Relaxed structures from a DFT study of an N dangling bond (backed by two Si) near the interface of Si3N4 on the polar faces of Al0.25Ga0.75N

They can include metastable forms and reference structures, such as a clean host or a free molecule. Learned potentials proposed many of the starting structures, and made any amorphous part.

A reaction's end (Al20Ga55H22N146Si50, net moment 1 μB), relaxed in r2SCAN:
293
Lattice="11.4786 0 0 -0.4415 11.4701 0 -0.3003 -0.2072 23.7841" pbc="T T T"
H 7.268 10.322 0.018
N 10.198 1.209 0.472
N 0.039 6.641 0.546
N 9.174 4.416 0.682
N 6.99 1.987 0.781
N 3.832 2.725 0.838
N 0.748 3.531 0.842
N 6.088 5.033 0.766
N 2.125 8.905 0.836
N 10.562 9.688 0.816
N 4.303 11.087 0.776
N 1.636 0.424 0.943
N 3.1 5.812 0.945
N 8.302 7.377 0.917
N 5.242 8.048 0.906
N 7.467 10.429 1.002
Ga 8.743 2.503 1.238
Ga 10.138 7.865 1.33
Al 9.249 10.976 1.307
Ga 6.537 0.285 1.421
Ga 3.359 0.902 1.435
Al 0.404 1.686 1.351
Ga 5.689 3.195 1.396
Ga 10.95 4.881 1.401
Ga 7.833 5.578 1.444
Al 4.762 6.275 1.448
Ga 1.79 7.056 1.373
Al 0.839 10.194 1.407
Ga 2.577 4.105 1.458
Ga 6.986 8.639 1.539
Ga 3.901 9.337 1.49
N 8.79 2.519 3.249
N 9.227 10.941 3.226
N 0.357 1.759 3.268
N 10.964 4.85 3.312
N 10.101 7.846 3.29
N 0.861 10.079 3.319
N 6.527 0.21 3.368
N 3.49 0.958 3.381
N 5.662 3.324 3.355
N 2.575 4.06 3.404
N 7.824 5.55 3.366
N 4.824 6.332 3.369
N 1.735 7.116 3.37
N 6.947 8.617 3.447
N 3.896 9.324 3.416
Ga 1.683 0.449 3.915
Ga 10.097 1.245 3.937
Ga 6.997 2.017 3.928
Ga 9.201 4.289 3.949
Al 3.041 5.832 3.922
Ga 10.546 9.653 3.925
Ga 3.902 2.757 3.986
Ga 0.804 3.521 3.964
Al 6.086 5.059 3.972
Ga -0.034 6.613 3.989
Ga 8.331 7.346 3.973
Al 5.215 8.081 4.01
Al 2.136 8.859 3.993
Ga 7.455 10.438 3.964
Ga 4.343 11.147 4.03
N 2.999 5.843 5.848
N 1.693 0.46 5.889
N 10.097 1.228 5.89
N 6.987 1.958 5.9
N 3.895 2.751 5.928
N 0.775 3.544 5.919
N 9.252 4.3 5.899
N 6.106 5.043 5.857
N -0.031 6.558 5.94
N 8.335 7.36 5.909
N 5.191 8.129 5.89
N 2.164 8.852 5.895
N 10.536 9.652 5.877
N 7.422 10.456 5.917
N 4.369 11.129 5.982
Al 6.547 0.213 6.528
Ga 8.761 2.499 6.51
Ga 5.669 3.259 6.532
Ga 2.569 4.051 6.521
Al 10.982 4.801 6.52
Ga 7.873 5.557 6.495
Ga 4.773 6.319 6.516
Al 1.721 7.094 6.489
Ga 10.113 7.874 6.528
Ga 6.977 8.643 6.5
Al 3.893 9.365 6.52
Ga 0.831 10.145 6.545
Ga 9.211 10.916 6.538
Ga 3.453 0.963 6.56
Ga 0.385 1.738 6.555
N 6.537 0.213 8.433
N 10.992 4.787 8.416
N 7.826 5.55 8.431
N 1.727 7.09 8.379
N 6.946 8.622 8.445
N 3.923 9.325 8.409
N 3.423 0.998 8.524
N 0.418 1.698 8.526
N 8.758 2.499 8.452
N 5.631 3.28 8.492
N 2.612 4.002 8.484
N 4.827 6.311 8.476
N 10.107 7.907 8.469
N 0.847 10.188 8.518
N 9.213 10.912 8.489
Ga 9.199 4.308 9.026
Al 6.107 5.029 9.05
Ga -0.039 6.599 9.024
Ga 8.316 7.356 9.011
Al 5.223 8.086 9.026
Ga 10.088 1.232 9.107
Ga 6.981 1.995 9.089
Al 3.899 2.752 9.103
Ga 0.842 3.514 9.13
Ga 3.021 5.809 9.091
Ga 2.155 8.852 9.106
Ga 7.429 10.405 9.079
Ga 4.309 11.13 9.063
Al 1.718 0.45 9.165
Ga 10.559 9.689 9.184
N 9.193 4.307 10.949
N 6.128 4.994 10.946
N -0.018 6.636 10.946
N 8.344 7.375 10.919
N 5.212 8.078 10.912
N 3.903 2.757 11.005
N 2.965 5.83 11.042
N 7.433 10.406 11.041
N 4.264 11.042 11.004
N 1.685 0.448 11.088
N 10.069 1.291 11.051
N 7.04 1.976 11.063
N 0.819 3.491 11.132
N 2.182 8.794 11.07
N 10.558 9.748 11.201
Ga 10.965 4.862 11.525
Ga 6.466 0.161 11.584
Al 8.788 2.574 11.578
Ga 5.671 3.222 11.628
Ga 7.862 5.615 11.581
Ga 4.784 6.266 11.557
Ga 10.098 7.896 11.598
Ga 6.984 8.591 11.556
Al 3.928 9.258 11.601
Ga 3.472 0.957 11.712
Al 0.352 1.702 11.651
Al 1.668 7.062 11.673
Ga 2.605 4.046 11.783
Ga 9.134 11.02 11.752
Ga 0.945 10.106 11.856
H 0.227 1.523 13.23
H 3.697 1.111 13.286
N 6.109 0.012 13.419
N 8.943 2.941 13.385
N 6.98 8.279 13.443
N 10.784 5.199 13.45
N 8.069 5.766 13.498
N 5.002 6.103 13.457
N 1.395 7.129 13.547
N 9.991 7.814 13.492
N 4.06 8.686 13.545
N 5.576 3.133 13.745
N 2.959 4.251 13.673
N 9.036 -0.006 13.793
N 1.565 9.808 13.781
H -0.028 4.531 13.868
Si 9.142 4.562 13.936
H 4.258 9.619 13.943
H 6.548 3.392 13.955
Si 8.394 7.412 14.003
Si 5.491 7.615 14.039
Si -0.217 6.836 14.116
Si 4.561 4.653 14.225
H 0.439 2.663 14.292
Si 2.383 8.331 14.309
Si 5.644 1.343 14.45
H 9.339 10.974 14.354
Si 6.977 11.176 14.474
Si 8.858 1.715 14.563
N 0.538 3.4 15.004
Si 2.14 3.937 15.13
Si 0.864 10.566 15.072
N 7.282 1.376 15.15
N 1.534 0.767 15.329
N 10.643 10.659 15.507
N 9.192 4.317 15.606
N 3.31 2.767 15.746
N 5.698 7.647 15.748
N 8.462 7.852 15.71
N 4.668 0.486 15.761
N 10.109 1.837 15.769
N 6.603 10.177 15.781
N -0.392 6.79 15.868
Si 10.609 3.461 16.037
N 4.701 4.823 15.953
N 2.821 8.041 15.991
Si -0.079 0.808 16.13
Si 3.014 1.161 16.097
H 9.026 5.111 16.21
N 1.943 5.274 16.253
Si 7.037 8.585 16.295
Si 9.797 7.582 16.75
Si 4.374 7.935 16.732
N 1.229 9.921 16.673
Si 5.291 10.873 16.765
H 6.425 2.106 16.934
Si 4.507 3.351 16.89
Si 0.489 5.764 17.013
Si 3.443 5.425 17.054
Si -0.39 10.188 17.123
N 4.268 9.575 17.346
Si 2.509 9.204 17.45
N 11.071 4.22 17.473
N 5.691 2.379 17.593
N 2.558 1.548 17.673
H 6.808 6.045 17.698
N -0.138 0.303 17.843
N 10.272 8.919 17.788
N 9.394 6.434 17.946
N 6.856 0.131 18.029
N 4.065 6.725 17.951
N 7.083 8.775 18.008
N 3.496 4.071 18.093
H 2.365 11.198 18.191
N 0.599 6.757 18.447
H 3.034 10.944 18.437
H 8.773 2.139 18.472
Si 7.925 5.993 18.655
Si 7.376 10.368 18.735
Si 2.651 2.781 18.801
Si 10.066 3.894 18.916
Si 5.926 1.29 19.015
N 9.658 2.21 18.969
N 8.355 4.43 19.205
Si 10.562 6.522 19.231
N 2.107 8.852 19.192
Si 10.38 0.688 19.261
N 8.981 10.684 19.36
Si 10.108 9.306 19.49
Si 6.502 8.134 19.573
Si 4.272 6.289 19.673
N 4.992 -0.043 19.829
N 1.292 3.059 19.844
Si 1.602 7.281 19.798
N 10.924 4.992 19.943
N 3.807 2.314 19.965
N 5.429 4.917 20.026
N 2.563 5.88 20.14
N 7.498 6.871 20.105
N 4.895 7.936 20.129
N 6.398 2.488 20.239
N 9.898 7.784 20.174
N 6.643 9.764 20.175
Si 7.11 4.054 20.303
N 2.144 0.345 20.378
N -0.028 9.904 20.443
Si 1.714 10.084 20.427
Si 1.121 4.678 20.485
Si 4.889 3.384 20.608
Si 3.775 0.764 20.664
Si 4.786 9.74 20.669
Si 1.127 1.616 20.911
N 10.989 0.95 20.993
H -0.391 10.716 20.959
Si 8.694 7.386 21.326
N 0.7 7.384 21.423
H 0.158 8.248 21.378
N 3.139 9.895 21.528
Si 7.264 10.106 21.773
N 8.368 0.295 22.013
N 7.347 4.331 22.041
N 0.771 4.847 22.197
N 9.543 6.043 22.223
N 8.207 8.759 22.181
N 4.079 0.961 22.339
N 4.501 3.661 22.265
N 5.533 10.158 22.267
H 7.565 0.84 22.35
Si 9.809 1.268 22.366
N 1.666 2.311 22.403
N 10.108 3.049 22.379
H 5.472 6.154 22.398
Si -0.167 6.259 22.509
Si 8.957 4.416 22.692
Si 5.761 4.762 22.795
Si 4.05 10.841 22.811
Si 3.419 2.428 22.902
Si 0.369 3.364 22.902
H 1.899 8.676 23.598
H 10.208 9.455 23.576
H 7.945 7.327 23.69
H 4.972 7.898 23.67

A reaction's end (Al20Ga55H22N146Si50, net moment 1 μB), relaxed in r2SCAN:
293
Lattice="11.4786 0 0 -0.4415 11.4701 0 -0.3003 -0.2072 23.7841" pbc="T T T"
H 7.269 10.321 0.018
N 10.198 1.209 0.472
N 0.039 6.641 0.545
N 9.174 4.416 0.682
N 6.991 1.987 0.781
N 3.832 2.725 0.838
N 0.748 3.53 0.842
N 6.088 5.033 0.766
N 2.125 8.905 0.836
N 10.562 9.688 0.816
N 4.303 11.087 0.776
N 1.636 0.424 0.943
N 3.1 5.812 0.945
N 8.302 7.377 0.918
N 5.242 8.048 0.907
N 7.467 10.429 1.002
Ga 8.743 2.503 1.238
Ga 10.138 7.865 1.33
Al 9.249 10.976 1.307
Ga 6.537 0.285 1.421
Ga 3.359 0.902 1.435
Al 0.404 1.686 1.351
Ga 5.689 3.195 1.396
Ga 10.95 4.88 1.401
Ga 7.833 5.578 1.444
Al 4.762 6.275 1.448
Ga 1.79 7.056 1.373
Al 0.839 10.194 1.407
Ga 2.577 4.105 1.458
Ga 6.986 8.639 1.539
Ga 3.901 9.337 1.49
N 8.79 2.518 3.249
N 9.227 10.941 3.227
N 0.357 1.759 3.268
N 10.964 4.85 3.312
N 10.101 7.846 3.29
N 0.861 10.079 3.319
N 6.527 0.21 3.368
N 3.49 0.958 3.381
N 5.662 3.324 3.355
N 2.575 4.06 3.404
N 7.824 5.55 3.366
N 4.824 6.332 3.369
N 1.735 7.116 3.37
N 6.947 8.617 3.447
N 3.896 9.324 3.416
Ga 1.683 0.448 3.915
Ga 10.097 1.245 3.937
Ga 6.997 2.017 3.928
Ga 9.201 4.289 3.949
Al 3.041 5.832 3.922
Ga 10.546 9.653 3.925
Ga 3.902 2.757 3.986
Ga 0.804 3.521 3.964
Al 6.086 5.059 3.972
Ga -0.034 6.613 3.989
Ga 8.331 7.346 3.973
Al 5.215 8.081 4.01
Al 2.136 8.859 3.993
Ga 7.455 10.438 3.964
Ga 4.343 11.147 4.03
N 2.999 5.843 5.848
N 1.693 0.46 5.889
N 10.097 1.228 5.89
N 6.987 1.958 5.9
N 3.895 2.751 5.928
N 0.775 3.544 5.919
N 9.252 4.3 5.899
N 6.106 5.043 5.857
N -0.031 6.558 5.94
N 8.335 7.36 5.909
N 5.191 8.129 5.89
N 2.164 8.852 5.895
N 10.536 9.652 5.877
N 7.422 10.456 5.917
N 4.369 11.129 5.982
Al 6.547 0.213 6.528
Ga 8.761 2.499 6.51
Ga 5.669 3.258 6.532
Ga 2.569 4.051 6.522
Al 10.982 4.801 6.52
Ga 7.873 5.557 6.495
Ga 4.773 6.319 6.516
Al 1.721 7.094 6.489
Ga 10.113 7.874 6.528
Ga 6.977 8.643 6.5
Al 3.893 9.365 6.52
Ga 0.831 10.145 6.545
Ga 9.211 10.916 6.538
Ga 3.453 0.963 6.56
Ga 0.385 1.738 6.555
N 6.537 0.213 8.433
N 10.992 4.787 8.416
N 7.826 5.55 8.431
N 1.727 7.09 8.379
N 6.946 8.622 8.445
N 3.924 9.325 8.409
N 3.423 0.998 8.524
N 0.418 1.698 8.526
N 8.758 2.499 8.452
N 5.631 3.28 8.492
N 2.612 4.002 8.484
N 4.827 6.311 8.476
N 10.107 7.907 8.469
N 0.847 10.188 8.518
N 9.213 10.912 8.489
Ga 9.199 4.308 9.027
Al 6.107 5.029 9.05
Ga -0.039 6.599 9.024
Ga 8.316 7.356 9.011
Al 5.223 8.086 9.026
Ga 10.088 1.232 9.107
Ga 6.981 1.995 9.09
Al 3.899 2.752 9.103
Ga 0.842 3.514 9.13
Ga 3.021 5.809 9.091
Ga 2.155 8.852 9.106
Ga 7.429 10.405 9.08
Ga 4.309 11.13 9.063
Al 1.717 0.45 9.165
Ga 10.559 9.689 9.184
N 9.193 4.307 10.949
N 6.129 4.994 10.946
N -0.018 6.636 10.946
N 8.344 7.375 10.919
N 5.212 8.078 10.912
N 3.903 2.757 11.005
N 2.965 5.83 11.042
N 7.433 10.406 11.041
N 4.264 11.042 11.004
N 1.685 0.448 11.088
N 10.069 1.291 11.051
N 7.04 1.976 11.063
N 0.819 3.491 11.132
N 2.182 8.794 11.07
N 10.558 9.748 11.201
Ga 10.965 4.862 11.525
Ga 6.466 0.161 11.584
Al 8.788 2.574 11.578
Ga 5.671 3.223 11.629
Ga 7.862 5.616 11.581
Ga 4.784 6.266 11.557
Ga 10.098 7.896 11.598
Ga 6.984 8.591 11.557
Al 3.928 9.258 11.601
Ga 3.472 0.957 11.712
Al 0.352 1.702 11.651
Al 1.668 7.062 11.674
Ga 2.605 4.046 11.783
Ga 9.134 11.02 11.753
Ga 0.945 10.106 11.856
H 0.227 1.523 13.23
H 3.696 1.111 13.286
N 6.109 0.012 13.419
N 8.943 2.941 13.385
N 6.98 8.279 13.443
N 10.784 5.199 13.45
N 8.069 5.766 13.498
N 5.002 6.103 13.457
N 1.395 7.129 13.548
N 9.991 7.814 13.492
N 4.06 8.686 13.545
N 5.576 3.133 13.745
N 2.959 4.251 13.673
N 9.036 -0.006 13.793
N 1.565 9.808 13.781
H -0.028 4.531 13.868
Si 9.142 4.562 13.937
H 4.258 9.619 13.943
H 6.548 3.392 13.956
Si 8.394 7.412 14.004
Si 5.491 7.615 14.039
Si -0.217 6.836 14.116
Si 4.561 4.653 14.225
H 0.439 2.663 14.292
Si 2.383 8.331 14.309
H 9.339 10.974 14.354
Si 5.645 1.343 14.45
Si 6.977 11.176 14.474
Si 8.858 1.715 14.564
N 0.538 3.4 15.004
Si 2.14 3.937 15.13
Si 0.865 10.566 15.072
N 7.282 1.377 15.15
N 1.534 0.767 15.329
N 10.643 10.659 15.507
N 9.192 4.317 15.606
N 3.31 2.768 15.746
N 5.698 7.647 15.748
N 8.462 7.853 15.71
N 4.668 0.487 15.761
N 10.109 1.837 15.769
N 6.603 10.177 15.781
N -0.392 6.79 15.868
Si 10.609 3.461 16.037
N 4.701 4.823 15.953
N 2.821 8.042 15.991
Si -0.079 0.808 16.13
Si 3.014 1.161 16.097
H 9.026 5.111 16.21
N 1.943 5.274 16.253
Si 7.037 8.585 16.295
Si 4.374 7.935 16.732
N 1.229 9.922 16.673
Si 9.797 7.582 16.75
Si 5.291 10.873 16.765
H 6.425 2.107 16.934
Si 4.507 3.351 16.89
Si 0.489 5.764 17.013
Si 3.443 5.426 17.054
Si -0.389 10.188 17.123
N 4.268 9.575 17.346
N 11.071 4.22 17.473
Si 2.509 9.204 17.45
N 5.691 2.379 17.593
N 2.558 1.549 17.672
H 6.809 6.045 17.698
N -0.138 0.303 17.843
N 10.272 8.919 17.788
N 9.394 6.434 17.947
N 6.856 0.131 18.03
N 4.065 6.725 17.951
N 7.083 8.775 18.008
N 3.496 4.071 18.093
H 2.365 11.197 18.191
N 0.599 6.757 18.448
H 3.033 10.944 18.436
H 8.774 2.139 18.471
Si 7.925 5.993 18.655
Si 7.376 10.368 18.735
Si 2.651 2.781 18.801
Si 10.066 3.894 18.916
Si 5.926 1.29 19.015
N 9.658 2.21 18.969
N 8.355 4.43 19.205
Si 10.562 6.522 19.231
N 2.107 8.852 19.192
Si 10.38 0.688 19.261
N 8.981 10.684 19.36
Si 10.108 9.306 19.491
Si 6.502 8.134 19.572
Si 4.272 6.288 19.673
N 4.992 -0.043 19.829
N 1.292 3.059 19.845
Si 1.602 7.281 19.798
N 10.924 4.992 19.943
N 3.808 2.314 19.965
N 5.429 4.917 20.026
N 2.563 5.88 20.14
N 7.498 6.871 20.105
N 4.895 7.936 20.129
N 6.398 2.487 20.239
N 9.898 7.784 20.174
N 6.643 9.764 20.175
Si 7.11 4.054 20.303
N 2.144 0.345 20.378
N -0.028 9.903 20.444
Si 1.714 10.084 20.427
Si 1.121 4.678 20.485
Si 4.889 3.383 20.607
Si 3.775 0.764 20.663
Si 4.785 9.74 20.669
Si 1.127 1.616 20.911
N 10.989 0.95 20.993
H -0.39 10.716 20.96
Si 8.694 7.386 21.326
N 0.7 7.384 21.423
H 0.158 8.248 21.378
N 3.139 9.895 21.528
Si 7.264 10.106 21.773
N 8.368 0.295 22.013
N 7.347 4.331 22.041
N 0.772 4.847 22.197
N 9.543 6.043 22.223
N 8.207 8.758 22.181
H 7.565 0.841 22.349
N 4.079 0.961 22.339
N 4.501 3.661 22.265
N 5.533 10.158 22.267
Si 9.809 1.268 22.366
N 1.666 2.311 22.403
N 10.108 3.048 22.379
H 5.472 6.154 22.398
Si -0.167 6.259 22.509
Si 8.957 4.416 22.692
Si 5.761 4.762 22.795
Si 4.05 10.841 22.811
Si 3.419 2.428 22.902
Si 0.369 3.364 22.902
H 1.899 8.676 23.598
H 10.208 9.455 23.576
H 7.945 7.327 23.69
H 4.972 7.898 23.67

A reaction's end (Al20Ga55H22N146Si50, net moment 1 μB), relaxed in r2SCAN:
293
Lattice="11.4786 0 0 -0.4415 11.4701 0 -0.3003 -0.2072 23.7841" pbc="T T T"
H 7.264 10.33 0.02
N 10.199 1.204 0.475
N 0.044 6.634 0.539
N 9.175 4.411 0.681
N 6.993 1.984 0.782
N 3.835 2.72 0.839
N 0.75 3.527 0.841
N 6.089 5.03 0.763
N 2.128 8.903 0.836
N 10.564 9.685 0.816
N 4.309 11.085 0.783
N 1.638 0.421 0.942
N 3.102 5.809 0.941
N 8.304 7.374 0.915
N 5.245 8.046 0.906
N 7.469 10.428 1.004
Ga 8.743 2.502 1.243
Ga 10.141 7.861 1.327
Al 9.251 10.971 1.309
Ga 6.54 0.284 1.428
Ga 3.361 0.898 1.438
Al 0.407 1.683 1.354
Ga 5.692 3.193 1.398
Ga 10.952 4.878 1.4
Ga 7.835 5.576 1.442
Al 4.764 6.273 1.446
Ga 1.793 7.053 1.371
Al 0.841 10.192 1.408
Ga 2.58 4.103 1.457
Ga 6.988 8.636 1.538
Ga 3.903 9.334 1.493
N 9.229 10.941 3.228
N 0.359 1.758 3.269
N 8.791 2.518 3.251
N 10.965 4.849 3.311
N 10.104 7.846 3.287
N 0.862 10.079 3.319
N 6.529 0.21 3.372
N 3.492 0.958 3.383
N 5.664 3.324 3.355
N 2.577 4.06 3.403
N 7.825 5.55 3.364
N 4.825 6.332 3.368
N 1.737 7.116 3.367
N 6.949 8.616 3.446
N 3.898 9.323 3.418
Ga 1.685 0.448 3.918
Ga 10.099 1.244 3.939
Ga 6.999 2.017 3.932
Ga 9.203 4.29 3.949
Al 3.043 5.833 3.922
Ga 10.548 9.652 3.926
Ga 3.904 2.758 3.986
Ga 0.806 3.521 3.964
Al 6.088 5.06 3.972
Ga -0.032 6.613 3.988
Ga 8.333 7.346 3.972
Al 5.218 8.081 4.01
Al 2.138 8.859 3.993
Ga 7.457 10.437 3.966
Ga 4.345 11.147 4.032
N 2.999 5.846 5.847
N 1.694 0.463 5.89
N 10.098 1.23 5.892
N 6.989 1.961 5.901
N 3.896 2.754 5.928
N 0.776 3.547 5.918
N 9.253 4.303 5.899
N 6.107 5.045 5.856
N -0.03 6.561 5.939
N 8.337 7.362 5.908
N 5.192 8.132 5.889
N 2.165 8.855 5.894
N 10.537 9.654 5.877
N 7.424 10.458 5.918
N 4.37 11.132 5.982
Al 6.549 0.215 6.529
Ga 8.763 2.502 6.512
Ga 5.67 3.262 6.533
Ga 2.57 4.054 6.522
Al 10.984 4.805 6.521
Ga 7.874 5.56 6.495
Ga 4.775 6.322 6.516
Al 1.722 7.098 6.489
Ga 10.114 7.876 6.529
Ga 6.978 8.645 6.501
Al 3.894 9.368 6.521
Ga 0.832 10.148 6.547
Ga 9.212 10.918 6.54
Ga 3.454 0.966 6.561
Ga 0.386 1.74 6.556
N 6.538 0.217 8.432
N 10.993 4.793 8.416
N 7.827 5.555 8.431
N 1.727 7.097 8.378
N 6.947 8.627 8.444
N 3.923 9.331 8.409
N 3.423 1.004 8.523
N 0.419 1.703 8.527
N 8.758 2.504 8.453
N 5.632 3.286 8.491
N 2.612 4.008 8.483
N 4.828 6.316 8.473
N 10.107 7.912 8.47
N 0.847 10.194 8.519
N 9.213 10.917 8.491
Ga 9.2 4.314 9.027
Al 6.108 5.034 9.049
Ga -0.038 6.605 9.027
Ga 8.316 7.362 9.014
Al 5.223 8.092 9.025
Ga 10.089 1.237 9.108
Ga 6.981 1.999 9.091
Al 3.899 2.758 9.102
Ga 0.842 3.519 9.132
Ga 3.021 5.817 9.09
Ga 2.155 8.858 9.109
Ga 7.428 10.409 9.081
Ga 4.31 11.136 9.062
Al 1.719 0.456 9.166
Ga 10.56 9.694 9.188
N 9.195 4.314 10.95
N 6.128 5.003 10.942
N -0.017 6.645 10.949
N 8.344 7.383 10.922
N 5.212 8.087 10.909
N 3.903 2.766 11.002
N 2.964 5.843 11.038
N 7.43 10.411 11.042
N 4.263 11.051 11.002
N 1.689 0.457 11.09
N 10.071 1.298 11.053
N 7.039 1.981 11.063
N 0.818 3.497 11.132
N 2.18 8.806 11.072
N 10.558 9.756 11.205
Ga 10.967 4.87 11.525
Ga 6.464 0.166 11.587
Al 8.787 2.581 11.576
Ga 5.67 3.231 11.628
Ga 7.861 5.622 11.58
Ga 4.784 6.276 11.556
Ga 10.098 7.903 11.604
Ga 6.982 8.596 11.563
Al 3.928 9.267 11.601
Ga 3.477 0.969 11.707
Al 0.354 1.707 11.652
Al 1.669 7.075 11.679
Ga 2.604 4.06 11.78
Ga 9.13 11.027 11.751
Ga 0.945 10.117 11.861
H 0.238 1.504 13.232
H 3.733 1.129 13.29
N 6.088 0.004 13.42
N 8.939 2.949 13.383
N 6.976 8.285 13.45
N 10.792 5.203 13.453
N 8.071 5.77 13.495
N 5.005 6.114 13.453
N 1.392 7.159 13.55
N 9.987 7.819 13.497
N 4.058 8.702 13.537
N 5.572 3.144 13.725
N 2.951 4.275 13.657
N 9.014 0.006 13.789
N 1.563 9.839 13.789
H 6.544 3.394 13.943
H -0.017 4.537 13.868
Si 9.146 4.569 13.933
H 4.262 9.634 13.935
Si 8.389 7.415 14.006
Si 5.481 7.626 14.047
Si -0.214 6.846 14.117
Si 4.554 4.661 14.207
H 0.442 2.648 14.289
Si 2.387 8.355 14.321
H 9.313 10.98 14.344
Si 5.6 1.342 14.44
Si 6.957 11.181 14.476
Si 8.829 1.725 14.559
N 0.551 3.38 15.005
N 7.251 1.385 15.142
Si 2.168 3.904 15.117
Si 0.855 10.57 15.089
N 1.517 0.769 15.404
N 10.62 10.654 15.506
N 9.2 4.321 15.602
N 3.356 2.731 15.708
N 8.452 7.84 15.716
N 4.659 0.461 15.78
N 10.083 1.84 15.767
N 5.675 7.659 15.758
N 6.612 10.181 15.79
N 4.704 4.83 15.942
N -0.394 6.787 15.869
Si 10.614 3.46 16.026
N 2.821 8.098 15.988
Si -0.126 0.797 16.117
Si 3.026 1.165 16.126
H 9.039 5.115 16.208
N 1.95 5.259 16.243
Si 7.026 8.58 16.299
Si 4.335 7.942 16.74
N 1.19 9.886 16.679
Si 4.532 3.344 16.834
Si 9.79 7.568 16.751
Si 5.304 10.87 16.782
H 6.407 2.058 16.931
Si 0.501 5.763 17.003
Si 3.442 5.4 17.053
Si -0.42 10.173 17.122
N 4.318 9.57 17.401
N 11.079 4.207 17.468
Si 2.542 9.368 17.535
N 5.677 2.356 17.585
H 6.81 6.04 17.697
N 2.552 1.313 17.803
N 10.244 8.913 17.793
N -0.132 0.304 17.853
N 9.398 6.418 17.947
N 6.869 0.133 18.041
H 1.664 0.834 17.987
N 4.053 6.7 17.951
N 7.091 8.768 18.013
N 3.485 3.998 18.051
H 2.616 11.044 18.084
N 0.6 6.754 18.444
H 8.768 2.126 18.473
Si 7.926 5.984 18.654
Si 7.376 10.359 18.742
Si 2.681 2.73 18.81
Si 10.064 3.885 18.905
Si 5.918 1.277 19.022
N 9.653 2.2 18.971
N 8.357 4.42 19.201
Si 10.569 6.506 19.229
N 2.115 8.858 19.223
Si 10.365 0.681 19.284
N 8.981 10.675 19.367
Si 10.106 9.292 19.501
Si 6.503 8.123 19.572
Si 4.272 6.28 19.668
N 4.988 -0.071 19.825
N 1.311 3.022 19.832
Si 1.607 7.272 19.788
N 10.934 4.97 19.933
N 3.84 2.28 19.958
N 5.425 4.899 20.014
N 2.561 5.857 20.126
N 7.499 6.858 20.105
N 4.896 7.921 20.133
N 6.408 2.475 20.239
N 9.903 7.765 20.175
N 6.645 9.75 20.18
Si 7.115 4.043 20.3
N 2.141 0.321 20.401
Si 1.131 4.657 20.471
N -0.034 9.891 20.457
Si 1.714 10.066 20.456
Si 4.9 3.367 20.61
Si 3.778 0.73 20.666
Si 4.786 9.729 20.67
Si 1.129 1.595 20.926
N 10.987 0.942 21.001
H -0.399 10.701 20.974
Si 8.697 7.371 21.325
N 0.708 7.369 21.417
H 0.165 8.232 21.375
N 3.144 9.886 21.549
Si 7.267 10.091 21.778
N 8.37 0.283 22.018
N 7.348 4.325 22.038
N 0.778 4.831 22.185
N 9.549 6.028 22.218
N 8.215 8.745 22.18
N 4.085 0.95 22.34
N 4.502 3.651 22.262
N 5.539 10.146 22.272
H 7.565 0.825 22.354
Si 9.806 1.26 22.378
N 1.67 2.303 22.406
N 10.109 3.039 22.381
H 5.465 6.144 22.388
Si -0.159 6.245 22.501
Si 8.958 4.407 22.691
Si 5.761 4.755 22.793
Si 4.059 10.832 22.82
Si 3.425 2.417 22.904
Si 0.371 3.356 22.902
H 1.904 8.676 23.598
H 10.211 9.453 23.575
H 7.947 7.327 23.688
H 4.973 7.898 23.669
